Relaxed surfaces of N7Ti8Cd4 (P-3m1)

Miller indices refer to the conventional cell with roughly a = 3.0 Å, c = 29.3 Å. A slab's termination, or an adsorbate's site, needn't be the most stable one. Unless it was free, the lattice is the bulk crystal's, which may come from another functional.

A (01-13) slab (20 Cd, 35 N and 40 Ti atoms), relaxed in r2SCAN with the first 51 atoms held:
95
Lattice="3.0136 0 0 -1.5068 30.378 0 0 0 30.0449" pbc="T T F"
Ti 0 3.512 11.564
N 0 22.62 11.869
Ti 0 28.965 11.977
N 1.507 4.926 12.087
Cd 0 13.828 12.414
Ti 1.507 24.03 12.393
N 0 0 12.501
Ti 0 6.348 12.608
Cd 1.507 16.55 12.588
N 0 25.452 12.914
Ti 1.507 1.413 13.024
N 1.507 7.758 13.133
Ti 1.507 26.866 13.438
N 0 2.804 13.553
Cd 1.507 19.468 13.61
Ti 0 9.034 13.693
Ti 0 22.017 13.831
Cd 1.507 11.582 13.913
N 0 28.246 13.97
Ti 1.507 4.185 14.086
N 1.507 23.293 14.391
Ti 1.507 29.638 14.499
N 0 5.598 14.609
Cd 1.507 14.501 14.935
Ti 0 24.703 14.915
N 1.507 0.673 15.022
Ti 1.507 7.021 15.13
Cd 0 17.223 15.11
N 1.507 26.125 15.436
Ti 0 2.086 15.546
N 0 8.43 15.654
Ti 0 27.538 15.959
N 1.507 3.477 16.075
Cd 0 20.141 16.132
Ti 1.507 9.706 16.214
Cd 0 12.255 16.435
Ti 1.507 22.69 16.352
N 1.507 28.919 16.491
Ti 0 4.858 16.607
N 0 23.966 16.912
Ti 0 30.31 17.021
N 1.507 6.271 17.131
Ti 1.507 25.375 17.437
N 0 1.345 17.544
Cd 0 15.173 17.457
Cd 1.507 17.895 17.631
Ti 0 7.693 17.652
N 0 26.798 17.958
Ti 1.507 2.758 18.068
N 1.507 9.103 18.176
Ti 1.507 28.211 18.481
Ti 1.507 22.961 7.524
N 0 24.259 7.866
Cd 1.507 18.266 8.367
Ti 1.507 25.6 8.594
Ti 0 20.805 8.668
N 0 27.003 8.922
N 1.507 22.001 9.315
Cd 0 15.847 9.497
Ti 1.507 28.313 9.597
Cd 1.507 13.262 9.853
Ti 0 23.384 9.893
N 0 29.766 9.968
N 1.507 24.836 10.421
Ti 0 0.722 10.637
N 0 7.295 10.792
N 1.507 2.169 10.954
Cd 0 18.783 11.025
Ti 0 26.245 10.981
Cd 0 10.917 11.111
Ti 1.507 8.317 11.161
Ti 1.507 21.347 11.25
N 1.507 27.603 11.471
N 0 4.121 18.574
Ti 0 10.376 18.795
Cd 1.507 20.806 18.934
Ti 0 23.407 18.884
Cd 1.507 12.94 19.02
Ti 1.507 5.478 19.064
N 0 29.554 19.091
N 1.507 24.428 19.253
Ti 0 0.623 19.408
N 0 6.888 19.624
N 1.507 1.957 20.077
Ti 1.507 8.339 20.152
Cd 0 18.462 20.192
Ti 0 3.41 20.448
Cd 1.507 15.876 20.548
N 0 9.722 20.73
N 1.507 4.72 21.123
Ti 1.507 10.919 21.377
Ti 0 6.123 21.451
Cd 0 13.457 21.678
N 1.507 7.464 22.179
Ti 0 8.762 22.521

A (01-12) slab (16 Cd, 28 N and 32 Ti atoms), relaxed in r2SCAN with the first 33 atoms held:
76
Lattice="3.0136 0 0 0 29.8121 0 0 0 26.2661" pbc="T T F"
Ti 1.507 1.364 11.205
Ti 0 6.316 11.207
Ti 1.507 21.369 11.181
Ti 0 26.233 11.2
Cd 0 13.786 11.646
N 0 2.705 11.85
N 1.507 7.676 11.849
N 0 22.593 11.847
N 1.507 27.564 11.847
Cd 1.507 16.483 12.05
Ti 1.507 4.036 12.497
Ti 0 8.9 12.515
Ti 1.507 23.953 12.489
Ti 0 28.905 12.492
Cd 1.507 11.422 12.95
N 1.507 0.457 13.133
N 0 5.4 13.138
N 0 25.326 13.128
Cd 1.507 19.305 13.316
Ti 0 1.821 13.774
Ti 1.507 6.773 13.777
Ti 0 21.826 13.751
Ti 1.507 26.69 13.77
Cd 1.507 14.243 14.216
N 1.507 3.162 14.419
N 0 8.133 14.419
N 1.507 23.05 14.417
N 0 28.021 14.417
Cd 0 16.94 14.62
Ti 0 4.493 15.066
Ti 1.507 9.357 15.085
Ti 0 24.41 15.059
Ti 1.507 29.362 15.062
Ti 1.507 23.147 7.527
Ti 0 28.183 7.609
Cd 1.507 18.478 8.027
N 0 24.433 7.968
N 1.507 29.446 7.993
Ti 0 20.975 8.564
Ti 1.507 25.711 8.667
Ti 0 0.925 8.803
Cd 0 15.994 8.922
Cd 1.507 13.392 9.046
N 1.507 2.322 9.264
N 1.507 22.129 9.286
N 0 27.13 9.278
N 0 7.389 9.486
Ti 1.507 8.388 9.93
Ti 0 23.488 9.948
Ti 0 3.559 10.044
Ti 1.507 28.467 9.977
Cd 0 10.971 10.132
N 0 0.022 10.586
N 1.507 4.901 10.62
N 1.507 24.889 10.556
Cd 0 18.823 10.721
N 0 0.951 15.643
Cd 0 11.892 15.557
N 1.507 25.764 15.587
N 1.507 5.833 15.698
Cd 0 19.745 16.138
Ti 1.507 2.306 16.22
Ti 0 27.203 16.236
Ti 0 7.231 16.327
Ti 1.507 22.333 16.335
N 1.507 28.266 16.718
N 0 23.325 16.781
N 0 3.547 17.016
N 1.507 8.573 16.991
Cd 1.507 17.313 17.22
Cd 0 14.706 17.345
Ti 1.507 4.923 17.47
Ti 0 9.712 17.719
N 0 6.211 18.286
Cd 1.507 12.214 18.252
Ti 1.507 7.481 18.717
